Relaxed crystal structures

Ba4GeSiS8 (Pmc21), relaxed in r2SCAN+rVV10:
{"group": "Pmc2_1", "cell": {"a": 6.797, "b": 12.152, "c": 8.944}, "sites": [["Ba", "2a", 0, 0.0796, 0], ["Ba", "2a", 0, 0.3285, 0.3543], ["Ba", "2b", 0.5, 0.1569, 0.6138], ["Ba", "2b", 0.5, 0.4207, 0.9607], ["Ge", "2a", 0, 0.3256, 0.7517], ["Si", "2b", 0.5, 0.1742, 0.2118], ["S", "2a", 0, 0.1539, 0.6686], ["S", "2a", 0, 0.3478, 0.9953], ["S", "2b", 0.5, 0.1542, 0.9765], ["S", "2b", 0.5, 0.3389, 0.2892], ["S", "4c", 0.2469, 0.1003, 0.3037], ["S", "4c", 0.2659, 0.3944, 0.6523]]}

Ba2GeSe4 (Pnma), relaxed in r2SCAN+rVV10:
{"group": "Pnma", "cell": {"a": 9.542, "b": 7.088, "c": 12.593}, "sites": [["Ba", "4c", 0.6417, 0.25, 0.1106], ["Ba", "4c", -0.0461, 0.25, 0.8399], ["Ge", "4c", 0.246, 0.25, 0.063], ["Se", "4c", 0.006, 0.25, 0.1131], ["Se", "4c", 0.2785, 0.25, 0.8795], ["Se", "8d", 0.352, 0.5216, 0.1271]]}

Ba2GeSe4 (Pnma), relaxed in r2SCAN+rVV10:
{"group": "Pnma", "cell": {"a": 9.334, "b": 7.12, "c": 12.818}, "sites": [["Ba", "4c", 0.6208, 0.25, 0.0817], ["Ba", "4c", 0.9795, 0.25, 0.8356], ["Ge", "4c", 0.228, 0.25, 0.0748], ["Se", "4c", 0.9796, 0.25, 0.099], ["Se", "4c", 0.3121, 0.25, 0.9023], ["Se", "8d", 0.3292, 0.5192, 0.1458]]}

Ra4GeSiSe8 (Pmc21), relaxed in r2SCAN+rVV10:
{"group": "Pmc2_1", "cell": {"a": 7.175, "b": 12.683, "c": 9.668}, "sites": [["Ra", "2a", 0, 0.0871, 0], ["Ra", "2a", 0, 0.3491, 0.3317], ["Ra", "2b", 0.5, 0.1394, 0.6092], ["Ra", "2b", 0.5, 0.4153, 0.9339], ["Ge", "2a", 0, 0.3211, 0.7257], ["Si", "2b", 0.5, 0.1795, 0.21], ["Se", "2a", 0, 0.1415, 0.6717], ["Se", "2a", 0, 0.3623, 0.9642], ["Se", "2b", 0.5, 0.1428, 0.9781], ["Se", "2b", 0.5, 0.3529, 0.2609], ["Se", "4c", 0.2415, 0.1099, 0.3048], ["Se", "4c", 0.2706, 0.3859, 0.6251]]}

Ra4SnSiS8 (Pmc21), relaxed in r2SCAN+rVV10:
{"group": "Pmc2_1", "cell": {"a": 7.02, "b": 12.488, "c": 9.231}, "sites": [["Ra", "2a", 0, 0.0778, 0], ["Ra", "2a", 0, 0.3199, 0.3575], ["Ra", "2b", 0.5, 0.1472, 0.6166], ["Ra", "2b", 0.5, 0.4201, 0.9623], ["Sn", "2a", 0, 0.3279, 0.7561], ["Si", "2b", 0.5, 0.1725, 0.2133], ["S", "2a", 0, 0.1482, 0.6645], ["S", "2a", 0, 0.3479, 0.0103], ["S", "2b", 0.5, 0.1532, 0.984], ["S", "2b", 0.5, 0.3324, 0.2894], ["S", "4c", 0.2548, 0.0967, 0.3004], ["S", "4c", 0.278, 0.3938, 0.6472]]}

Sr2SiS4 (Pnma), relaxed in r2SCAN+rVV10:
{"group": "Pnma", "cell": {"a": 8.678, "b": 6.576, "c": 11.701}, "sites": [["Sr", "4c", 0.6423, 0.25, 0.1034], ["Sr", "4c", 0.9503, 0.25, 0.8342], ["Si", "4c", 0.2406, 0.25, 0.0603], ["S", "4c", 1.0031, 0.25, 0.1063], ["S", "4c", 0.2734, 0.25, 0.8818], ["S", "8d", 0.3482, 0.5108, 0.1251]]}

Ba4GeSiS8 (Pmc21), relaxed in r2SCAN:
{"group": "Pmc2_1", "cell": {"a": 6.841, "b": 12.342, "c": 8.968}, "sites": [["Ba", "2a", 0, 0.0785, 0], ["Ba", "2a", 0, 0.3235, 0.3562], ["Ba", "2b", 0.5, 0.1627, 0.6137], ["Ba", "2b", 0.5, 0.4211, 0.9638], ["Ge", "2a", 0, 0.3251, 0.7544], ["Si", "2b", 0.5, 0.1741, 0.2115], ["S", "2a", 0, 0.1559, 0.6695], ["S", "2a", 0, 0.3438, 0.9976], ["S", "2b", 0.5, 0.1574, 0.9767], ["S", "2b", 0.5, 0.3363, 0.2912], ["S", "4c", 0.2484, 0.1008, 0.3032], ["S", "4c", 0.2642, 0.3941, 0.6552]]}

Sr4GeSiS8 (Pmc21), relaxed in r2SCAN+rVV10:
{"group": "Pmc2_1", "cell": {"a": 6.678, "b": 12.001, "c": 8.515}, "sites": [["Sr", "2a", 0, 0.0796, 0], ["Sr", "2a", 0, 0.316, 0.354], ["Sr", "2b", 0.5, 0.171, 0.6001], ["Sr", "2b", 0.5, 0.4211, 0.9469], ["Ge", "2a", 0, 0.3215, 0.7508], ["Si", "2b", 0.5, 0.1798, 0.1989], ["S", "2a", 0, 0.1466, 0.67], ["S", "2a", 0, 0.3412, 1.0048], ["S", "2b", 0.5, 0.1618, 0.9531], ["S", "2b", 0.5, 0.3475, 0.2744], ["S", "4c", 0.2456, 0.1052, 0.3012], ["S", "4c", 0.2667, 0.3905, 0.6392]]}

Ra4GeSiS8 (Pmc21), relaxed in r2SCAN+rVV10:
{"group": "Pmc2_1", "cell": {"a": 6.908, "b": 12.236, "c": 9.197}, "sites": [["Ra", "2a", 0, 0.08, 0], ["Ra", "2a", 0, 0.3379, 0.3483], ["Ra", "2b", 0.5, 0.15, 0.6172], ["Ra", "2b", 0.5, 0.4204, 0.959], ["Ge", "2a", 0, 0.3266, 0.7464], ["Si", "2b", 0.5, 0.1732, 0.2153], ["S", "2a", 0, 0.1554, 0.6684], ["S", "2a", 0, 0.3522, 0.9838], ["S", "2b", 0.5, 0.1501, 0.9859], ["S", "2b", 0.5, 0.3375, 0.2878], ["S", "4c", 0.2493, 0.1003, 0.3036], ["S", "4c", 0.2628, 0.3958, 0.6516]]}

Ba4SnSiS8 (Pmc21), relaxed in r2SCAN+rVV10:
{"group": "Pmc2_1", "cell": {"a": 6.927, "b": 12.376, "c": 8.986}, "sites": [["Ba", "2a", 0, 0.077, 0], ["Ba", "2a", 0, 0.3128, 0.362], ["Ba", "2b", 0.5, 0.1548, 0.612], ["Ba", "2b", 0.5, 0.4204, 0.962], ["Sn", "2a", 0, 0.3275, 0.7603], ["Si", "2b", 0.5, 0.1738, 0.2091], ["S", "2a", 0, 0.1465, 0.6646], ["S", "2a", 0, 0.3437, 1.0205], ["S", "2b", 0.5, 0.158, 0.9738], ["S", "2b", 0.5, 0.3345, 0.2889], ["S", "4c", 0.2528, 0.0971, 0.2995], ["S", "4c", 0.2796, 0.3935, 0.6455]]}

Ba4GeSiSe8 (Pmc21), relaxed in r2SCAN+rVV10:
{"group": "Pmc2_1", "cell": {"a": 7.095, "b": 12.705, "c": 9.303}, "sites": [["Ba", "2a", 0, 0.0855, 0], ["Ba", "2a", 0, 0.3258, 0.3604], ["Ba", "2b", 0.5, 0.1581, 0.6075], ["Ba", "2b", 0.5, 0.4157, 0.9592], ["Ge", "2a", 0, 0.3256, 0.7517], ["Si", "2b", 0.5, 0.1746, 0.2107], ["Se", "2a", 0, 0.1512, 0.6666], ["Se", "2a", 0, 0.3509, 1.0004], ["Se", "2b", 0.5, 0.152, 0.9694], ["Se", "2b", 0.5, 0.3425, 0.2903], ["Se", "4c", 0.2409, 0.0999, 0.3051], ["Se", "4c", 0.272, 0.3934, 0.6492]]}

Ra2SiS4 (Pnma), relaxed in r2SCAN:
{"group": "Pnma", "cell": {"a": 9.221, "b": 6.917, "c": 12.271}, "sites": [["Ra", "4c", 0.6368, 0.25, 0.0932], ["Ra", "4c", 0.9792, 0.25, 0.8285], ["Si", "4c", 0.2357, 0.25, 0.0767], ["S", "4c", 0.0074, 0.25, 0.0993], ["S", "4c", 0.3075, 0.25, 0.9121], ["S", "8d", 0.3249, 0.5013, 0.1475]]}
